Relaxed structures: IrSr on amorphous ZrO2

The learned potential PET-MAD made the oxide and the electrode by melting and quenching. DFT then relaxed the atoms toward forces of 0.1 eV/Å.

A periodic stack of oxide and electrode (Ir17O84Sr17Zr42), relaxed in r2SCAN:
160
Lattice="10.5 0 0 0 10.5 0 0 0 24.335" pbc="T T T"
Zr 3.391 2.398 0.038
Zr 3.968 9.325 0.053
Zr 9.795 9.427 0.08
O 5.978 5.103 0.196
Zr 0.578 6.142 0.235
O 8.004 7.831 0.265
O 5.747 10.053 0.367
Zr 10.013 2.459 0.464
Zr 4.058 6.145 0.68
O 0.11 0.665 1.158
Zr 7.036 0.72 1.234
O 8.035 2.633 1.248
O 2.886 0.007 1.302
O 5.256 2.425 1.333
O 0.288 4.099 1.261
O 10.418 7.694 1.522
O 3.975 7.99 1.758
O 8.445 9.834 1.798
Zr 6.559 4.108 1.87
O 1.949 5.899 1.867
O 2.683 2.548 1.993
Zr 8.102 7.93 2.278
O 7.922 5.647 2.405
O 4.929 5.626 2.45
Zr 1.615 0.595 2.7
Zr 1.624 4.069 2.968
O 6.311 0.671 3.11
Zr 4.615 2.094 3.418
Zr 1.068 7.292 3.38
O 6.548 8.19 3.48
O 0.505 2.313 3.591
Zr 4.675 7.395 3.595
O 0.88 9.396 3.556
O 6.101 3.51 3.716
O 9.365 7.552 3.914
O 0.331 5.363 3.975
O 3.04 0.858 4.146
Zr 8.794 5.535 4.189
O 2.777 6.518 4.173
O 3.208 3.599 4.28
O 8.988 0.351 4.371
O 3.603 8.82 4.649
Zr 6.996 0.26 5.083
O 8.887 3.808 5.196
O 5.239 1.374 5.262
Zr 10.025 9.277 5.258
Zr 9.881 2.025 5.362
O 7.496 6.01 5.607
O 0.86 7.673 5.644
O 4.95 6.911 5.817
Zr 3.836 10.411 5.919
Zr 2.901 7.261 6.126
O 7.711 1.767 6.225
O 8.289 8.887 6.243
Zr 3.048 3.423 6.256
Zr 6.888 3.924 6.275
O 5.785 9.627 6.339
O 0.898 3.018 6.357
O 0.049 0.272 6.481
Zr 6.644 7.614 6.729
O 4.921 3.739 6.845
O 2.599 5.372 6.967
O 3.159 1.516 7.079
Sr 0.087 5.189 7.237
O 3.064 8.949 7.253
Sr 1.073 1.494 8.35
Ir 7.481 4.621 8.504
Sr 6.515 1.484 8.611
Sr 9.326 9.111 8.695
Sr 4.29 5.011 9.119
Ir 7.031 7.016 9.306
Ir 9.279 3.353 9.594
Sr 3.246 8.764 9.693
Ir 9.36 6.206 9.799
Ir 0.91 4.631 10.317
Ir 6.229 9.189 10.457
Ir 8.778 0.978 10.649
Ir 0.902 7.141 10.889
Ir 0.43 2.295 11.134
Ir 5.343 6.919 11.323
Ir 0.541 10.261 11.269
Sr 7.517 4.408 11.691
Sr 3.147 1.561 11.818
Ir 6.678 0.659 11.862
Sr 8.675 8.328 12.104
Ir 4.405 4.541 12.209
Ir 3.053 6.748 12.312
Ir 1.438 8.691 12.877
Ir 5.56 2.524 12.986
Sr 1.084 4.684 13.131
Sr 4.734 9.048 13.335
Sr 9.3 1.234 13.658
Sr 5.237 4.94 15.017
Ir 0.203 9.519 15.013
Sr 6.014 1.272 15.814
Sr 1.857 7.2 15.753
Sr 8.267 7.86 15.819
Sr 2.095 1.264 15.85
O 5.873 3.374 17.035
O 4.101 0.368 17.081
O 10.23 7.337 17.175
O 7.804 5.51 17.548
O 6.559 8.494 17.623
Zr 0.147 9.389 17.602
O 2.569 2.937 17.704
O 4.145 5.653 17.657
O 7.368 1.337 17.947
O 1.426 0.399 18.094
O 2.377 8.319 18.107
Zr 6.16 6.6 18.175
Zr 4.378 3.604 18.376
Zr 7.607 3.309 18.464
O 9.671 3.712 18.474
O 1.163 5.515 18.473
Zr 9.569 5.978 18.454
Zr 3.211 10.169 18.636
O 8.918 9.39 18.709
Zr 6.972 10.087 18.834
Zr 1.176 3.571 18.983
Zr 2.906 6.538 19.081
O 6.123 4.618 19.39
O 4.753 7.367 19.566
O 3.057 4.474 19.84
O 5.037 10.151 19.802
O 4.989 2.364 19.854
O 7.836 2.814 20.41
O 9.481 5.918 20.525
Zr 8.861 8.101 20.534
O 0.377 8.33 20.532
O 2.624 0.757 20.555
O 7.603 9.977 20.795
O 10.035 0.878 20.91
O 1.007 3.358 21.01
O 2.723 6.745 21.144
Zr 5.952 3.716 21.314
Zr 4.522 0.896 21.41
Zr 4.919 7.454 21.6
O 7.019 7.444 21.749
Zr 8.238 1.165 21.769
Zr 1.144 1.303 21.876
O 4.799 5.404 21.858
Zr 9.577 4.564 22.02
Zr 2.755 4.658 21.96
O 6.261 1.775 22.192
O 3.887 2.931 22.15
O 7.485 4.723 22.163
Zr 1.512 8.223 22.187
O 3.705 9.018 22.176
O 0.931 5.314 22.688
O 9.46 2.649 22.847
O 0.95 10.056 23.017
O 10.315 7.793 23.229
O 3.777 0.724 23.315
Zr 7.22 6.353 23.488
O 8.496 0.308 23.686
O 1.455 2.305 23.69
O 5.14 7.402 23.734
O 9.161 5.463 23.824
O 2.357 7.295 23.947
O 3.198 4.499 24.085

A periodic stack of oxide and electrode (Ir17O84Sr17Zr42), relaxed in r2SCAN:
160
Lattice="10.5 0 0 0 10.5 0 0 0 25.1516" pbc="T T T"
O 2.994 8.92 0.001
O 5.758 9.912 0.242
Zr 7.05 1.115 0.285
Zr 1.996 3.108 0.348
Zr 9.39 3.36 0.542
O 3.027 1.333 0.594
O 0.595 4.735 0.889
Zr 9.168 8.948 1.174
O 0.309 2.146 1.332
O 3.037 6.641 1.322
O 0.191 7.334 1.373
O 8.628 5.211 1.502
O 7.801 2.752 1.635
O 5.919 5.123 1.792
Zr 2.056 8.526 1.753
O 0.438 9.833 1.803
O 5.688 1.392 1.929
O 3.328 3.552 1.921
O 8.394 0.202 2.187
O 8.094 7.877 2.436
Zr 3.775 1.538 2.621
Zr 4.009 5.413 2.585
Zr 10.476 5.701 2.661
O 3.193 10.063 2.652
Zr 7.389 4.322 3.029
Zr 10.487 0.85 3.121
O 5.81 9.531 3.343
Zr 6.952 0.786 3.593
O 1.736 1.952 3.643
O 1.753 5.176 3.682
O 4.879 7.035 3.711
O 2.397 7.918 3.749
O 9.382 4.415 3.853
Zr 6.885 7.939 3.979
O 6.695 2.853 4.177
O 4.766 1.184 4.398
O 8.93 1.563 4.352
O 4.569 4.531 4.422
O 10.13 6.978 4.372
Zr 4.051 9.114 4.352
O 7.211 5.847 4.572
O 0.282 10.034 4.589
O 7.863 9.561 4.803
Zr 1.626 3.378 5.086
Zr 1.574 6.792 5.239
Zr 5.265 2.882 5.706
Zr 9.07 5.454 5.734
Zr 5.074 6.101 5.746
O 5.54 8.147 5.796
Zr 9.511 8.851 5.757
O 3.241 9.94 5.931
O 3.206 2.997 6.149
O 0.655 5.066 6.106
Zr 8.873 1.813 6.318
O 0.577 2.102 6.316
O 3.214 6.456 6.376
O 0.921 8.257 6.535
O 6.783 1.64 6.617
O 8.676 7.184 6.607
O 8.658 3.786 6.757
O 5.761 4.524 6.822
Zr 1.441 10.436 6.801
O 9.522 10.443 7.085
Sr 5.043 10.134 7.711
Sr 1.869 3.169 8.368
Sr 1.925 7.357 8.545
Sr 7.192 3.664 8.811
Ir 2.09 10.347 9.145
Sr 9.389 0.202 9.743
Ir 3.937 1.266 10.27
Ir 9.94 3.082 10.609
Ir 1.608 1.663 10.949
Ir 5.964 0.752 11.476
Sr 3.833 8.782 11.476
Sr 5.142 4.213 11.739
Sr 7.37 7.742 11.679
Ir 7.773 2.455 11.757
Ir 8.457 4.816 11.995
Sr 1.241 4.841 12.059
Ir 10.2 1.446 12.534
Ir 8.186 0.043 12.861
Sr 0.354 8.862 12.965
Sr 3.174 1.47 13.466
Ir 5.644 9.818 13.69
Ir 6.224 1.827 13.79
Ir 9.472 6.071 13.926
Ir 6.991 5.636 14.135
Ir 3.59 5.743 14.134
Ir 5.321 7.442 14.056
Ir 1.272 6.38 14.638
Sr 8.825 3.074 14.713
Ir 5.188 3.91 14.695
Sr 8.024 8.497 15.348
Sr 3.209 8.475 15.96
Sr 2.088 4.046 16.333
Sr 5.439 1.188 16.611
Sr 5.81 5.114 17.252
O 7.98 8.695 17.891
O 4.533 9.561 17.928
O 0.842 4.868 18.291
O 5.701 2.759 18.529
O 3.501 4.705 18.525
O 1.426 8.236 18.549
O 8.414 3.588 18.739
Zr 9.82 8.513 18.831
Zr 2.23 6.243 19.027
Zr 6.257 9.064 18.977
O 9.791 10.427 19.244
O 9.24 6.518 19.428
Zr 2.988 9.495 19.46
Zr 3.984 3.022 19.577
Zr 9.88 4.599 19.567
O 2.902 1.144 19.654
O 3.654 7.475 19.787
O 7.035 0.149 19.933
Zr 6.981 3.176 20.138
O 6.548 7.487 20.148
O 4.76 9.554 20.587
O 5.479 4.442 20.662
O 1.44 6.104 20.875
O 9.508 8.535 20.944
Zr 8.931 0.111 21.045
O 1.587 9.726 20.997
O 5.267 2.125 21.15
O 0.296 3.596 21.157
O 8.291 4.615 21.234
Zr 8.214 6.731 21.325
O 2.898 3.238 21.353
Zr 1.807 1.283 21.469
O 7.925 1.975 21.524
Zr 4.796 7.485 21.622
Zr 5.856 0.312 21.835
O 10.332 1.157 22.047
Zr 0.917 8 22.2
Zr 1.783 4.615 22.433
O 7.527 9.775 22.393
O 9.87 6.498 22.486
O 2.922 7.991 22.514
Zr 9.302 3.143 22.634
O 3.968 5.646 22.551
Zr 4.807 3.704 22.687
O 6.739 7.005 22.679
O 3.093 0.795 22.824
O 5.067 9.226 23.037
O 5.655 1.4 23.772
O 0.62 3.273 23.792
O 1.612 6.128 23.829
O 6.195 4.266 23.94
O 3.179 3.7 23.974
O 0.242 8.398 23.982
O 8.887 4.738 24.144
Zr 6.796 8.641 24.102
O 8.514 2.122 24.311
Zr 3.514 7.042 24.266
Zr 4.019 0.07 24.484
Zr 10.2 6.385 24.568
O 8.305 7.361 24.941
O 8.203 9.973 24.893
O 5.524 7.056 24.986
Zr 6.968 5.652 25.119

A periodic stack of oxide and electrode (Ir17O84Sr17Zr42), relaxed in r2SCAN:
160
Lattice="10.5 0 0 0 10.5 0 0 0 24.5693" pbc="T T T"
Zr 7.372 2.436 0.23
O 2.809 2.563 0.162
Zr 4.206 4.405 0.186
Zr 7.656 9.868 0.218
O 9.156 3.675 0.391
O 5.704 5.807 0.404
O 1.834 8.516 0.544
O 2.619 5.604 0.649
O 9.729 9.371 1.031
O 0.864 0.992 1.129
O 8.563 1.059 1.25
O 6.02 0.651 1.285
O 0.25 6.496 1.415
O 8.105 6.129 1.642
O 3.405 0.416 1.753
O 1.056 3.56 1.82
Zr 6.091 7.284 1.831
O 6.894 3.566 1.851
O 4.678 8.721 1.996
O 7.46 8.787 2.067
O 4.164 3.678 2.175
Zr 2.614 2.227 2.331
Zr 9.334 7.777 2.264
Zr 2.631 8.722 2.39
Zr 8.786 4.228 2.452
Zr 1.596 5.413 2.485
Zr 10.009 0.591 2.658
O 2.921 6.841 3.119
Zr 5.145 0.076 3.21
O 0.573 8.869 3.255
O 9.491 2.503 3.376
Zr 5.809 3.417 3.586
O 5.944 6.674 3.632
O 10.198 5.154 3.689
O 1.257 1.413 3.753
O 6.481 1.524 4.101
O 3.916 1.898 4.097
O 3.336 9.751 4.076
O 2.109 4.372 4.235
O 7.597 4.401 4.15
O 8.863 7.529 4.258
O 6.104 9.48 4.553
O 9.271 10.399 4.559
Zr 0.361 3.3 4.773
O 4.722 4.503 4.864
Zr 3.318 6.228 5.178
Zr 2.452 0.555 5.37
Zr 8.94 5.646 5.416
O 1.724 7.385 5.447
Zr 6.61 7.531 5.394
Zr 0.062 8.457 5.351
Zr 7.539 0.231 5.512
O 1.633 2.432 6.126
Zr 3.732 3.193 6.102
O 4.684 7.293 6.154
O 9.539 3.715 6.344
O 1.065 9.965 6.344
O 7.658 8.945 6.565
O 7.161 5.84 6.668
O 9.933 6.945 6.653
O 3.704 1.082 6.799
O 2.965 4.959 6.809
O 7.823 1.54 6.968
O 5.362 3.348 7.274
Zr 7.528 3.702 7.364
Sr 10.3 1.371 7.685
Sr 5.098 5.746 8.058
Sr 2.714 9.073 8.428
Sr 8.521 7.639 8.485
Sr 1.048 5.142 8.599
Sr 4.237 2.293 9.354
Ir 7.666 4.267 9.811
Ir 0.359 9.513 10.203
Ir 0.82 1.537 10.425
Ir 3.525 5.952 10.455
Sr 7.681 1.056 10.622
Ir 9.743 3.295 10.802
Ir 1.832 7.657 10.917
Ir 5.635 4.814 11.17
Ir 2.536 10.417 11.304
Ir 4.767 0.613 11.764
Sr 9.652 6.504 11.894
Sr 2.347 3.803 12.122
Sr 4.808 7.91 12.157
Ir 5.684 2.796 12.635
Ir 8.16 3.649 12.678
Sr 10.13 0.249 13.001
Ir 7.01 5.764 13.295
Ir 6.437 10.209 13.397
Ir 7.679 8.091 13.73
Ir 7.476 1.84 14.242
Sr 3.622 0.791 14.376
Ir 8.177 10.22 15.307
Sr 9.562 3.91 15.364
Sr 5.54 4.187 15.46
Ir 7.809 6.379 15.748
Sr 10.344 8.051 15.862
Sr 5.853 8.436 16.156
O 1.239 6.485 17.356
O 3.877 4.828 17.504
O 3.918 8.195 17.67
Sr 7.236 1.336 17.867
O 6.44 3.731 17.873
O 2.17 10.435 17.866
Zr 7.556 5.489 18.065
O 4.615 1.643 18.159
O 10.087 8.693 18.22
Zr 3.004 6.563 18.255
O 10.472 1.97 18.496
O 6.125 9.662 18.496
Zr 4.084 10.203 18.494
O 9.368 4.814 18.685
Zr 0.407 10.479 18.782
Zr 4.688 3.593 18.883
Zr 10.453 6.676 18.969
Zr 7.979 8.62 19.044
O 6.58 6.908 19.34
O 8.82 0.031 19.599
O 1.873 7.705 19.727
Zr 10.295 3.374 19.851
O 3.807 5.555 20.015
O 0.998 5.156 20.104
O 6.021 4.238 20.509
O 9.307 7.596 20.476
O 3.707 10.209 20.481
O 3.772 2.869 20.708
O 1.159 10.349 20.662
O 6.433 1.233 20.909
Zr 5.643 6.275 20.964
O 8.997 2.555 21.086
O 1.361 2.837 21.063
O 7.315 9.183 21.335
Zr 2.482 4.608 21.428
Zr 8.362 0.734 21.472
O 4.554 8.015 21.457
Zr 2.401 8.43 21.476
Zr 2.417 1.185 21.594
Zr 5.453 9.903 21.745
Zr 5.612 2.907 22.031
O 7.2 6.415 22.221
O 2.425 6.567 22.349
Zr 8.873 7.932 22.379
O 4.374 1.204 22.486
O 4.287 4.523 22.689
O 0.586 8.267 22.753
O 2.574 10.063 23.032
O 0.741 1.369 23.105
O 9.208 9.934 23.08
O 7.142 3.869 23.217
O 7.31 1.041 23.34
O 1.226 4.46 23.259
O 9.624 6.239 23.429
O 5.521 9.667 23.746
Zr 7.745 5.633 24.043
Zr 1.121 6.555 23.956
Zr 0.677 9.997 24.076
O 7.682 7.908 24.207
O 5.311 2.616 24.307
Zr 0.702 2.906 24.399
Zr 4.418 0.722 24.518

A periodic stack of oxide and electrode (Ir17O84Sr17Zr42), relaxed in r2SCAN:
160
Lattice="10.5 0 0 0 10.5 0 0 0 24.7599" pbc="T T T"
Zr 3.481 9.696 0.031
O 7.996 0.247 0.242
O 8.553 3.26 0.23
Zr 7.696 5.38 0.161
Zr 6.669 1.967 0.327
Zr 7.295 8.817 0.251
Zr 4.025 5.956 0.552
O 2.503 0.511 1.142
O 10.338 1.589 1.143
O 3.752 7.966 1.11
O 8.474 7.41 1.196
O 0.431 4.114 1.444
O 10.442 9.354 1.425
O 5.128 1.783 1.767
O 3.175 4.42 1.816
O 5.995 9.317 1.833
O 0.518 6.882 1.918
O 7.954 4.764 2.145
O 5.397 6.19 2.127
O 7.567 1.889 2.291
Zr 9.235 3.029 2.312
Zr 1.059 0.327 2.564
Zr 3.791 2.72 2.89
Zr 1.366 5.313 2.873
Zr 9.577 8.019 2.99
Zr 6.417 0.391 3.148
Zr 4.577 8.029 3.138
O 8.29 9.69 3.414
Zr 6.61 5.383 3.534
O 2.939 6.628 3.574
O 10.103 1.621 3.684
O 2.144 1.757 3.67
O 10.223 4.175 3.852
O 5.094 3.947 3.955
O 8.058 6.886 4.042
O 0.387 9.448 4.103
O 4.875 1.36 4.335
O 0.176 6.736 4.435
O 5.761 9.319 4.442
O 2.34 4.181 4.525
O 5.492 6.648 4.827
Zr 2.039 8.177 4.898
Zr 9.125 0.235 5.022
O 7.405 1.269 5.004
Zr 0.771 2.799 5.036
O 7.574 4.22 5.024
Zr 3.798 5.468 5.36
Zr 9.243 5.475 5.409
Zr 5.902 2.726 5.594
Zr 7.075 8.066 5.751
Zr 4.561 10.147 5.969
O 10.464 1.32 6.249
O 8.633 9.257 6.244
O 2.635 9.601 6.213
O 2.553 6.635 6.33
O 10.483 4.242 6.435
O 4.744 4.147 6.576
O 8.094 6.548 6.69
O 5.142 1.388 6.912
O 5.704 8.813 6.99
Sr 0.783 9.83 7.817
Sr 9.644 2.734 8.245
Sr 1.315 5.846 8.371
Sr 4.515 2.858 8.93
Sr 7.634 6.66 9.055
Ir 1.841 0.898 10.014
Ir 7.636 3.765 10.185
Ir 1.369 3.268 10.273
Sr 4.571 9.689 10.503
Ir 9.737 4.947 10.581
Ir 10.196 7.438 10.838
Ir 6.761 1.685 11.013
Ir 1.468 9.211 11.039
Sr 9.589 0.738 11.294
Sr 2.555 5.923 12.104
Ir 0.364 3.724 12.491
Sr 7.349 7.897 12.727
Sr 2.931 1.604 12.756
Ir 9.85 6.106 12.96
Ir 6.763 0.415 13.092
Sr 7.727 3.661 13.211
Ir 10.396 8.644 13.236
Ir 2.565 8.753 13.317
Ir 4.782 9.622 13.667
Ir 9.085 0.069 14.088
Ir 10.489 2.057 14.238
Ir 1.207 6.891 14.61
Ir 0.263 4.584 14.896
Sr 1.444 10.116 15.743
Sr 5.787 0.991 15.884
Sr 4.071 7.556 16.025
Sr 9.035 6.893 16.277
Sr 2.476 3.684 16.636
Sr 9.273 2.35 16.826
O 2.67 8.77 17.824
O 5.655 10.058 17.872
O 7.098 2.182 18.013
O 0.376 10.425 18.062
O 0.551 3.133 18.313
O 7.295 6.135 18.277
O 2.92 1.856 18.43
O 10.418 7.054 18.448
O 2.295 5.343 18.485
O 4.862 7.446 18.676
O 4.937 4.142 18.767
Zr 7.217 4.215 18.904
Zr 0.93 8.728 18.938
Zr 0.234 5.089 18.979
Zr 6.951 0.501 19.116
Zr 4.162 9.404 19.166
Zr 0.92 1.478 19.294
O 7.974 9.18 19.469
Zr 3.882 5.823 19.553
Zr 6.803 7.493 19.636
O 9.382 1.58 19.883
Zr 4.04 2.634 19.884
O 5.006 0.814 20.047
O 8.87 4.692 20.091
O 2.363 9.816 20.174
O 6.698 3.231 20.72
O 2.052 2.144 20.846
O 5.724 6.108 20.915
O 2.834 7.118 20.894
O 5.287 8.885 20.924
O 0.118 9.06 20.88
O 0.768 5.16 20.971
O 7.271 0.421 21.141
O 3.596 4.404 21.052
O 8.268 7.232 21.282
Zr 8.479 2.215 21.588
Zr 8.663 9.286 21.613
Zr 9.434 5.621 21.929
Zr 2.018 8.776 22.004
Zr 5.495 0.29 22.249
O 4.504 2.296 22.178
Zr 2.29 5.631 22.444
O 9.71 3.515 22.487
Zr 5.767 4.05 22.48
Zr 5.466 7.425 22.514
O 9.304 0.549 22.564
O 0.711 7.064 22.598
O 3.205 0.041 22.716
Zr 2.535 2.014 22.709
O 7.489 5.055 22.816
O 6.854 2.109 23.032
O 6.783 9.101 22.957
O 4.372 5.566 23.242
O 3.73 8.162 23.18
O 1.938 3.837 23.435
O 0.859 1.514 23.661
O 9.242 8.674 23.751
O 1.369 9.201 24.005
O 9.651 5.656 24.134
O 5.225 0.329 24.317
Zr 10.052 0.066 24.431
Zr 0.092 3.322 24.359
O 6.297 6.985 24.419
O 2.12 6.251 24.555
O 5.96 4.017 24.696
Zr 0.278 7.429 24.688

A periodic stack of oxide and electrode (Ir17O84Sr17Zr42), relaxed in r2SCAN:
160
Lattice="10.5 0 0 0 10.5 0 0 0 24.2547" pbc="T T T"
Zr 1.883 2.758 0.013
Zr 9.506 0.461 0.1
O 0.277 9.414 0.344
Zr 7.353 3.208 0.497
Zr 9.596 5.857 0.493
O 3.126 4.279 0.567
O 5.803 10.235 0.698
O 0.816 6.767 0.923
O 3.284 1.487 0.955
O 0.595 4.168 1.004
O 3.467 6.783 0.954
O 0.639 1.565 1.3
O 2.908 9.358 1.33
O 5.996 7.556 1.353
O 5.781 4.745 1.47
O 8.292 9.612 1.484
O 8.51 1.701 1.622
O 6.001 2.192 1.705
O 8.576 4.442 1.66
Zr 2.114 5.431 2.006
O 8.822 6.962 2.071
Zr 6.864 0.371 2.343
Zr 2.246 0.582 2.418
Zr 4.239 8.134 2.463
Zr 10.05 2.97 2.577
Zr 6.985 6.235 2.64
Zr 5.206 3.402 3.17
Zr 9.201 8.666 3.152
O 3.366 4.409 3.344
O 5.547 9.588 3.336
O 0.532 4.668 3.44
O 2.573 7.068 3.376
O 3.735 1.779 3.548
O 0.444 9.932 3.474
O 1.274 2.043 3.705
O 5.195 6.762 3.716
O 6.842 4.539 3.862
O 3.085 9.739 3.884
O 6.201 1.577 4.149
O 8.195 10.161 4.11
O 7.695 7.473 4.246
O 9.175 2.196 4.312
O 10.421 7.434 4.324
Zr 4.576 0.336 4.786
Zr 1.639 8.468 4.855
Zr 0.167 0.907 5.144
Zr 2.667 3.023 5.101
Zr 0.142 5.639 5.175
Zr 3.979 5.978 5.186
O 4.751 3.833 5.3
Zr 7.639 1.006 5.583
O 2.139 4.968 5.762
Zr 6.956 4.569 5.927
O 3.229 7.741 5.901
Zr 6.733 8.126 5.933
O 1.175 9.939 6.146
O 3.605 1.469 6.207
O 9.021 5.097 6.206
O 6.029 10.214 6.152
O 1.069 2.375 6.257
O 7.214 2.683 6.612
O 9.296 0.809 6.712
O 8.047 8.624 7.208
Ir 5.661 6.015 7.448
Sr 9.559 3.127 7.698
Sr 2.233 6.686 7.89
Sr 5.229 2.27 7.96
Sr 1.981 0.787 8.09
Sr 8.765 6.672 8.399
Sr 9.082 10.072 9.056
Sr 5.206 8.467 9.245
Ir 6.774 4.612 9.497
Ir 4.213 4.937 9.689
Ir 1.077 4.798 10.003
Ir 7.961 2.362 10.368
Ir 10.497 2.536 10.483
Ir 2.709 2.936 10.546
Ir 3.992 0.615 10.584
Ir 2.021 8.965 10.564
Ir 9.055 4.843 10.704
Ir 5.334 2.904 10.8
Ir 2.842 6.628 10.841
Ir 0.307 7.043 10.879
Ir 6.469 0.437 10.951
Ir 1.469 0.682 11.219
Ir 7.308 8.725 11.54
Sr 5.786 6.008 11.968
Ir 8.737 6.926 12.276
Sr 9.17 0.169 12.68
Sr 4.502 9.123 12.704
Sr 0.806 4.555 12.827
Sr 7.637 3.372 13.02
Sr 3.612 2.145 13.23
Sr 1.09 8.306 13.461
Sr 8.134 7.168 15.78
Sr 6.069 0.544 15.998
Sr 9.842 0.529 17.079
O 1.759 1.07 17.364
O 9.803 6.878 17.592
O 2.615 7.93 17.603
O 1.422 4.707 17.842
O 6.674 7.005 17.824
O 4.726 10.174 17.935
O 7.03 1.305 18.03
O 4.393 5.222 17.951
O 9.981 2.705 18.151
O 7.99 4.475 18.198
Zr 2.62 9.803 18.189
Zr 1.55 2.704 18.518
Zr 9.896 5.092 18.571
Zr 2.79 6.142 18.585
Zr 6.016 8.668 18.725
Zr 6.164 5.304 18.825
O 0.617 9.713 18.883
O 8.115 9.114 19.057
O 3.477 2.318 19.191
Zr 8.09 2.54 19.229
Zr 9.882 8.097 19.269
Zr 5.356 1.265 19.427
O 6.029 3.295 19.504
O 1.127 6.873 19.828
O 4.525 7.546 19.757
O 9.037 6.388 20.122
O 2.937 9.822 20.176
O 0.139 4.213 20.251
O 2.753 4.866 20.346
O 6.005 9.991 20.283
O 9.262 1.193 20.467
O 1.325 1.884 20.461
O 6.375 5.506 20.804
Zr 7.954 10.111 21.037
O 8.243 3.56 21.096
O 9.945 9.101 21.147
Zr 1.042 10.356 21.119
Zr 3.119 2.968 21.2
O 4.844 1.821 21.371
Zr 1.179 5.672 21.489
Zr 3.905 8.306 21.613
Zr 6.257 3.445 21.669
O 7.299 8.166 21.709
Zr 10.037 2.729 21.754
Zr 7.947 6.275 21.898
O 4.409 4.201 22.444
O 1.394 3.724 22.46
O 2.501 6.879 22.518
O 2.204 9.34 22.507
O 0.262 0.969 22.725
O 9.93 5.664 22.682
O 4.951 9.683 22.68
O 2.89 1.683 22.813
O 5.185 7.196 22.991
O 8.004 10.253 23.108
O 6.299 2.143 23.345
O 6.93 4.739 23.298
Zr 4.69 0.95 23.581
O 9.069 2.643 23.583
Zr 6.677 8.615 23.813
O 8.103 7.062 23.862
Zr 4.741 5.492 24.011
Zr 1.851 8.293 24.24
